Relaxed structures: P63/mmc Mg(0001) on P63/mmc Ti(0001)

12 cells of Mg(0001) on 13 of Ti(0001), with [1-100] along [7-5-20]; the film is strained by −2.9% and −2.9% in the plane and +1.5% along its normal. The learned potential PET-MAD placed the film on the substrate, for up to three pairs of terminations. DFT then relaxed up to 6 Å on each side of the interface, with the rest of the substrate held and the rest of the film rigid, and the same atoms of each slab alone.

The interface (Mg60Ti65), relaxed in r2SCAN+rVV10:
125
Lattice="-2.93 10.1498 0 -7.325 -7.6124 0 0 0 35.84" pbc="T T F"
Ti -7.334 -4.228 6.842
Ti -4.404 -4.228 6.842
Ti -8.799 -1.69 6.842
Ti -5.869 -1.69 6.842
Ti -2.939 -1.69 6.842
Ti -7.334 0.847 6.842
Ti -4.404 0.847 6.842
Ti -1.474 0.847 6.842
Ti -8.799 3.385 6.842
Ti -5.869 3.385 6.842
Ti -2.939 3.385 6.842
Ti -4.404 5.922 6.842
Ti -2.939 8.46 6.842
Ti -7.325 -5.922 9.013
Ti -5.86 -3.384 9.013
Ti -7.325 -0.847 9.013
Ti -4.395 -0.847 9.013
Ti -1.465 -0.847 9.013
Ti -8.79 1.691 9.013
Ti -5.86 1.691 9.013
Ti -2.93 1.691 9.013
Ti -7.325 4.228 9.013
Ti -4.395 4.228 9.013
Ti -1.465 4.228 9.013
Ti -5.86 6.765 9.013
Ti -2.93 6.765 9.013
Ti -7.325 -4.229 11.372
Ti -4.395 -4.229 11.372
Ti -8.79 -1.692 11.372
Ti -5.86 -1.692 11.372
Ti -2.93 -1.692 11.372
Ti -7.325 0.846 11.372
Ti -4.395 0.846 11.372
Ti -1.465 0.846 11.372
Ti -8.79 3.383 11.372
Ti -5.86 3.383 11.372
Ti -2.93 3.383 11.372
Ti -4.395 5.921 11.372
Ti -2.93 8.458 11.372
Ti -7.348 -5.877 13.674
Ti -5.801 -3.371 13.684
Ti -7.299 -0.887 13.727
Ti -4.341 -0.831 13.692
Ti -1.446 -0.794 13.721
Ti -5.881 1.632 13.695
Ti -8.796 1.662 13.701
Ti -2.968 1.734 13.686
Ti -7.34 4.194 13.679
Ti -4.439 4.221 13.725
Ti -1.489 4.254 13.707
Ti -5.816 6.783 13.709
Ti -2.924 6.768 13.733
Ti -8.922 3.378 15.848
Ti -4.289 -4.349 15.869
Ti -7.239 -4.086 15.861
Ti -5.704 -1.694 15.929
Ti -7.39 0.799 15.944
Ti -1.52 1.003 15.914
Ti -5.946 3.236 15.911
Ti -2.928 3.433 15.947
Ti -4.365 5.844 15.949
Ti -3.01 8.473 15.943
Ti -2.873 -1.708 15.952
Ti -8.757 -1.641 15.954
Ti -4.39 0.842 15.96
Mg -7.717 -4.812 18.527
Mg -4.801 -3.708 18.548
Mg -7.006 -1.724 18.505
Mg -4.018 -0.826 18.524
Mg -0.992 -0.125 18.502
Mg -9.031 0.37 18.523
Mg -6.085 1.273 18.514
Mg -3.253 2.039 18.512
Mg -5.372 4.321 18.496
Mg -2.542 5.022 18.523
Mg -4.714 7.219 18.523
Mg -8.215 3.366 18.551
Mg -5.912 -5.098 21.121
Mg -8.12 -2.991 21.115
Mg -5.19 -2.114 21.134
Mg -2.253 -1.295 21.123
Mg -7.359 -0.015 21.119
Mg -4.436 0.826 21.141
Mg -1.526 1.644 21.128
Mg -9.557 2.082 21.112
Mg -6.606 2.942 21.13
Mg -3.704 3.778 21.125
Mg -5.906 5.907 21.115
Mg -2.975 6.736 21.117
Mg -7.617 -4.672 23.722
Mg -4.687 -3.826 23.722
Mg -6.884 -1.712 23.722
Mg -3.954 -0.866 23.722
Mg -1.024 -0.02 23.722
Mg -9.082 0.403 23.722
Mg -6.152 1.249 23.722
Mg -3.222 2.095 23.722
Mg -8.349 3.363 23.722
Mg -5.419 4.209 23.722
Mg -2.489 5.055 23.722
Mg -4.687 7.17 23.722
Mg -5.905 -5.095 26.35
Mg -8.102 -2.981 26.35
Mg -5.172 -2.135 26.35
Mg -2.242 -1.289 26.35
Mg -7.37 -0.02 26.35
Mg -4.44 0.826 26.35
Mg -1.51 1.671 26.35
Mg -9.567 2.094 26.35
Mg -6.637 2.94 26.35
Mg -3.707 3.786 26.35
Mg -5.905 5.9 26.35
Mg -2.975 6.746 26.35
Mg -7.616 -4.672 29.002
Mg -4.686 -3.827 29.002
Mg -6.884 -1.712 29.002
Mg -3.954 -0.866 29.002
Mg -1.024 -0.02 29.002
Mg -9.081 0.403 29.002
Mg -6.151 1.248 29.002
Mg -3.221 2.094 29.002
Mg -8.349 3.363 29.002
Mg -5.419 4.209 29.002
Mg -2.489 5.055 29.002
Mg -4.686 7.169 29.002

The strained slab of P63/mmc Mg(0001) alone (Mg60), relaxed in r2SCAN+rVV10:
60
Lattice="-2.93 10.1498 0 -7.325 -7.6124 0 0 0 24" pbc="T T F"
Mg -7.625 -4.683 6.727
Mg -4.696 -3.835 6.723
Mg -6.892 -1.721 6.723
Mg -3.961 -0.876 6.726
Mg -1.032 -0.03 6.724
Mg -9.089 0.393 6.734
Mg -6.158 1.238 6.724
Mg -3.229 2.085 6.727
Mg -8.356 3.355 6.724
Mg -5.426 4.199 6.728
Mg -2.498 5.046 6.723
Mg -4.695 7.16 6.724
Mg -5.91 -5.103 9.376
Mg -8.105 -2.988 9.376
Mg -5.178 -2.139 9.376
Mg -2.248 -1.296 9.377
Mg -7.376 -0.028 9.378
Mg -4.445 0.82 9.377
Mg -1.515 1.664 9.377
Mg -9.573 2.086 9.377
Mg -6.644 2.933 9.377
Mg -3.711 3.779 9.378
Mg -5.913 5.894 9.376
Mg -2.983 6.738 9.378
Mg -7.621 -4.68 11.997
Mg -4.691 -3.834 11.997
Mg -6.888 -1.72 11.997
Mg -3.958 -0.874 11.997
Mg -1.028 -0.028 11.997
Mg -9.086 0.395 11.997
Mg -6.156 1.241 11.997
Mg -3.226 2.087 11.997
Mg -8.354 3.355 11.997
Mg -5.423 4.201 11.997
Mg -2.494 5.047 11.997
Mg -4.691 7.161 11.997
Mg -5.909 -5.103 14.626
Mg -8.107 -2.989 14.626
Mg -5.177 -2.143 14.626
Mg -2.247 -1.297 14.626
Mg -7.374 -0.028 14.626
Mg -4.444 0.817 14.626
Mg -1.514 1.663 14.626
Mg -9.572 2.086 14.626
Mg -6.642 2.932 14.626
Mg -3.712 3.778 14.626
Mg -5.909 5.892 14.626
Mg -2.979 6.738 14.626
Mg -7.62 -4.68 17.277
Mg -4.691 -3.835 17.277
Mg -6.888 -1.72 17.277
Mg -3.958 -0.874 17.277
Mg -1.028 -0.028 17.277
Mg -9.085 0.394 17.277
Mg -6.155 1.24 17.277
Mg -3.225 2.086 17.277
Mg -8.353 3.355 17.277
Mg -5.423 4.201 17.277
Mg -2.493 5.047 17.277
Mg -4.691 7.161 17.277
